Relaxed crystal structures

Y3N2Cl (P63/mmc), relaxed in r2SCAN:
{"group": "P6_3/mmc", "cell": {"a": 3.53, "c": 18.92}, "sites": [["Y", "2a", 0, 0, 0], ["Y", "4f", "1/3", "2/3", 0.1373], ["Cl", "2b", 0, 0, 0.25], ["N", "4f", "1/3", "2/3", 0.5781]]}

KY2CCl2 (P63/mmc), relaxed in r2SCAN:
{"group": "P6_3/mmc", "cell": {"a": 3.741, "c": 21.575}, "sites": [["C", "2a", 0, 0, 0], ["Y", "4f", "1/3", "2/3", 0.5583], ["K", "2b", 0, 0, 0.25], ["Cl", "4f", "1/3", "2/3", 0.1517]]}

YScH (P63/mmc), relaxed in r2SCAN:
{"group": "P6_3/mmc", "cell": {"a": 3.545, "c": 22.304}, "sites": [["Y", "2a", 0, 0, 0], ["Sc", "4f", "1/3", "2/3", 0.1249], ["Y", "2b", 0, 0, 0.25], ["H", "4f", "1/3", "2/3", 0.0345]]}

Y2ScN2Cl (P63/mmc), relaxed in r2SCAN:
{"group": "P6_3/mmc", "cell": {"a": 3.43, "c": 18.551}, "sites": [["Sc", "2a", 0, 0, 0], ["Y", "4f", "1/3", "2/3", 0.1338], ["Cl", "2b", 0, 0, 0.25], ["N", "4f", "1/3", "2/3", 0.5694]]}

Y3C2S (P63/mmc), relaxed in PBEsol:
{"group": "P6_3/mmc", "cell": {"a": 3.607, "c": 18.809}, "sites": [["Y", "2a", 0, 0, 0], ["Y", "4f", "1/3", "2/3", 0.1505], ["S", "2b", 0, 0, 0.25], ["C", "4f", "1/3", "2/3", 0.5805]]}

Y2ScCS2 (P63/mmc), relaxed in r2SCAN:
{"group": "P6_3/mmc", "cell": {"a": 3.668, "c": 19.246}, "sites": [["C", "2a", 0, 0, 0], ["Y", "4f", "1/3", "2/3", 0.5696], ["Sc", "2b", 0, 0, 0.25], ["S", "4f", "1/3", "2/3", 0.1675]]}

Y2ScCS2 (P63/mmc), relaxed in PBEsol:
{"group": "P6_3/mmc", "cell": {"a": 3.627, "c": 18.955}, "sites": [["C", "2a", 0, 0, 0], ["Y", "4f", "1/3", "2/3", 0.5702], ["Sc", "2b", 0, 0, 0.25], ["S", "4f", "1/3", "2/3", 0.1678]]}

Y2ScS3 (P63/mmc), relaxed in r2SCAN:
{"group": "P6_3/mmc", "cell": {"a": 3.788, "c": 19.397}, "sites": [["Sc", "2a", 0, 0, 0], ["Y", "4f", "1/3", "2/3", 0.1592], ["S", "2b", 0, 0, 0.25], ["S", "4f", "1/3", "2/3", 0.5748]]}

YCl2 (P63/mmc), relaxed in PBEsol:
{"group": "P6_3/mmc", "cell": {"a": 3.672, "c": 27.016}, "sites": [["Y", "2a", 0, 0, 0], ["Y", "2b", 0, 0, 0.25], ["Cl", "4f", "1/3", "2/3", 0.0615], ["Cl", "4f", "1/3", "2/3", 0.6872]]}

LiY2NCl2 (P63/mmc), relaxed in PBEsol:
{"group": "P6_3/mmc", "cell": {"a": 3.518, "c": 19.552}, "sites": [["N", "2a", 0, 0, 0], ["Y", "4f", "1/3", "2/3", 0.5622], ["Li", "2b", 0, 0, 0.25], ["Cl", "4f", "1/3", "2/3", 0.168]]}

Y3O2Cl (P63/mmc), relaxed in r2SCAN:
{"group": "P6_3/mmc", "cell": {"a": 3.403, "c": 20.053}, "sites": [["Y", "2a", 0, 0, 0], ["Y", "4f", "1/3", "2/3", 0.1427], ["Cl", "2b", 0, 0, 0.25], ["O", "4f", "1/3", "2/3", 0.5606]]}
